Relaxed point defects in LiInTe2 (I-42d)

Each is one defect in a periodic cell, named by the atoms that it adds and removes. Nearby atoms may have rearranged, and its site needn't be the most stable one. Unless it was free, the lattice is the bulk crystal's, which may come from another functional.

In in place of one Te atom (In13Li12Te23, charge +2, atomic moments summing to 0.6 μB), relaxed in r2SCAN+rVV10:
48
Lattice="3.2219 -9.6656 -6.2959 3.2219 9.6656 -6.2959 9.6656 -3.2219 6.2959" pbc="T T T"
Li 6.506 -3.376 -9.652
In 10.072 -0.46 -9.022
Te 4.845 -4.711 -7.97
Te 5.014 1.549 -8.05
Li 5.065 4.35 -8.049
Te 8.019 -1.822 -7.9
Li 9.617 3.155 -6.376
In 6.165 -6.569 -6.275
Li 9.707 -3.403 -6.312
In 6.534 -0.042 -6.262
In 12.975 -0.06 -6.221
Te 4.871 4.684 -4.914
Te 8.021 -4.953 -4.804
Te 14.638 -4.858 -4.801
Te 11.245 -1.68 -4.759
Te 4.79 -1.634 -4.811
Te 8.195 1.55 -4.721
In 3.978 -6.987 -3.882
Li 9.707 -6.446 -3.276
In 6.515 -3.215 -3.278
In 12.905 -3.331 -3.242
Li 3.324 0.006 -3.228
In 6.49 3.146 -3.162
Li 9.741 -0.064 -3.134
Te 4.827 -4.903 -1.691
Te 8.149 4.849 -1.677
Te 11.364 -11.275 -1.586
Te 8.163 -8.028 -1.554
Te 11.274 -4.903 -1.627
Te 1.731 -1.551 -1.626
Te 8.021 -1.568 -1.616
Te 11.446 1.523 -1.631
Te 4.767 1.61 -1.616
Li 6.46 0.123 -0.156
Li 12.902 -6.454 -0.093
In 9.676 -3.204 -0.091
In 9.763 3.193 -0.09
In 3.297 -3.191 0.025
Li 12.868 -0.284 -0.045
Te 8.006 -4.869 1.438
Te 8.048 1.626 1.449
Te 5.02 -1.573 1.487
Te 11.443 -8.084 1.627
Te 11.288 -1.683 1.586
In 9.661 -6.334 3.081
Li 6.584 -3.24 3.124
In 9.694 0.08 3.071
Li 9.682 -3.27 6.174

In in place of one Te atom (In13Li12Te23, charge -2, atomic moments summing to 0.4 μB), loosely relaxed in r2SCAN+rVV10:
48
Lattice="3.2219 -9.6656 -6.2959 3.2219 9.6656 -6.2959 9.6656 -3.2219 6.2959" pbc="T T T"
Li 6.573 -3.209 -9.434
Li 6.364 3.309 -9.267
Te 4.905 -4.686 -7.917
Te 8.16 -1.731 -7.787
Te 4.88 1.577 -7.764
Li 3.296 -3.208 -6.322
Li 3.269 3.236 -6.318
Li 9.724 -3.302 -6.241
In 6.534 -0.134 -6.248
In 6.123 -6.649 -6.041
In 4.077 -8.188 -4.846
Te 8.096 -4.871 -4.753
Te 4.855 4.818 -4.753
Te 14.545 -4.932 -4.75
Te 11.34 -1.641 -4.723
Te 8.162 1.604 -4.739
Te 4.793 -1.616 -4.635
In 6.118 -9.353 -3.275
In 6.535 -3.261 -3.162
Li 9.747 -0.012 -3.192
Li 9.622 -6.438 -3.131
In 12.983 -3.251 -3.141
Li 3.29 0.088 -3.093
In 6.474 3.177 -3.133
Te 11.214 -11.241 -1.753
Te 11.302 -4.872 -1.575
Te 1.649 -1.535 -1.562
Te 8.103 -1.531 -1.585
Te 11.338 1.579 -1.618
Te 8.13 4.88 -1.615
Te 8.079 -8.018 -1.54
Te 4.89 -4.864 -1.544
Te 4.844 1.656 -1.532
Li 12.514 6.231 -0.314
Li 6.36 -0.052 -0.054
In 9.72 -9.622 -0.02
Li 6.528 -6.448 0.001
In 9.727 -3.169 -0.01
In 9.626 3.146 -0.012
In 3.317 -3.162 0.053
Te 7.936 1.571 1.534
Te 11.413 -8.038 1.594
Te 8.066 -4.791 1.565
Te 4.827 -1.511 1.644
Te 11.363 -1.549 1.58
Li 6.399 -3.184 3.026
In 9.76 -6.404 3.111
In 9.728 0.138 3.151
